Relaxed crystal structures

YbPd2Al3 (P6/mmm), relaxed in PBE:
{"group": "P6/mmm", "cell": {"a": 9.37, "c": 4.264}, "sites": [["Yb", "1a", 0, 0, 0], ["Yb", "2d", "1/3", "2/3", 0.5], ["Pd", "6l", 0.1847, 0.3694, 0], ["Al", "3f", 0.5, 0, 0], ["Al", "6k", 0.3033, 0, 0.5]]}

ZrPdSn (F-43m), relaxed in PBE:
{"group": "F-43m", "cell": {"a": 6.391}, "sites": [["Zr", "4a", 0, 0, 0], ["Sn", "4b", 0.5, 0.5, 0.5], ["Pd", "4c", 0.25, 0.25, 0.25]]}

YPdBi (F-43m), relaxed in PBE:
{"group": "F-43m", "cell": {"a": 6.73}, "sites": [["Y", "4a", 0, 0, 0], ["Bi", "4b", 0.5, 0.5, 0.5], ["Pd", "4c", 0.25, 0.25, 0.25]]}

K2PdBi2 (Cmcm), relaxed in PBE:
{"group": "Cmcm", "cell": {"a": 7.207, "b": 15.01, "c": 6.586}, "sites": [["K", "4c", 0, 0.8089, 0.25], ["K", "4c", 0, 0.4041, 0.25], ["Pd", "4a", 0, 0, 0], ["Bi", "8g", 0.2097, 0.1099, 0.25]]}

CsKPd (Pnma), relaxed in PBE:
{"group": "Pnma", "cell": {"a": 9.057, "b": 5.421, "c": 10.121}, "sites": [["Pd", "4c", 0.2703, 0.25, 0.1096], ["K", "4c", 0.6443, 0.25, 0.0732], ["Cs", "4c", 0.5234, 0.25, 0.6748]]}

Rb2Pd (Fm-3m), relaxed in PBE:
{"group": "Fm-3m", "cell": {"a": 8.224}, "sites": [["Pd", "4a", 0, 0, 0], ["Rb", "8c", 0.25, 0.25, 0.25]]}

Cs6Pd2Pt (Cmcm), relaxed in PBE:
{"group": "Cmcm", "cell": {"a": 17.702, "b": 10.296, "c": 8.476}, "sites": [["Pt", "4c", 0, 0.3376, 0.25], ["Pd", "8g", 0.3345, 0.3342, 0.25], ["Cs", "4c", 0, 0.6654, 0.25], ["Cs", "8g", 0.3347, 0.6692, 0.25], ["Cs", "4a", 0, 0, 0], ["Cs", "8e", 0.3377, 0, 0]]}

Cs2Pd (Pnma), relaxed in PBE:
{"group": "Pnma", "cell": {"a": 9.153, "b": 5.658, "c": 10.757}, "sites": [["Pd", "4c", 0.2511, 0.25, 0.1057], ["Cs", "4c", 0.648, 0.25, 0.0761], ["Cs", "4c", 0.5205, 0.25, 0.6697]]}

Cs6Pd2Pt (P-62m), relaxed in PBE:
{"group": "P-62m", "cell": {"a": 9.227, "c": 5.433}, "sites": [["Cs", "3f", 0.2554, 0, 0], ["Cs", "3g", 0.5956, 0, 0.5], ["Pd", "2c", "1/3", "2/3", 0], ["Pt", "1b", 0, 0, 0.5]]}

Cs6Pd2Pt (P-6), relaxed in PBE:
{"group": "P-6", "cell": {"a": 9.184, "c": 5.489}, "sites": [["Cs", "3j", 0.26, -0.0039, 0], ["Cs", "3k", 0.5819, -0.0103, 0.5], ["Pt", "1c", "1/3", "2/3", 0], ["Pd", "1e", "2/3", "1/3", 0], ["Pd", "1b", 0, 0, 0.5]]}

Cs10Pd3Pt2 (Immm), relaxed in PBE:
{"group": "Immm", "cell": {"a": 5.94, "b": 29.693, "c": 8.409}, "sites": [["Pd", "2a", 0, 0, 0], ["Pd", "4g", 0, 0.1993, 0], ["Pt", "4g", 0, 0.4009, 0], ["Cs", "4j", 0.5, 0, 0.2554], ["Cs", "8l", 0, 0.0994, 0.2564], ["Cs", "8l", 0, 0.302, 0.2464]]}

Cs3PdAu (Pnma), relaxed in PBE:
{"group": "Pnma", "cell": {"a": 9.45, "b": 12.872, "c": 8.863}, "sites": [["Au", "4c", 0.0828, 0.25, 0.9673], ["Pd", "4b", 0, 0, 0.5], ["Cs", "4c", 0.44, 0.25, 0.1397], ["Cs", "8d", 0.3076, 0.0712, 0.6896]]}
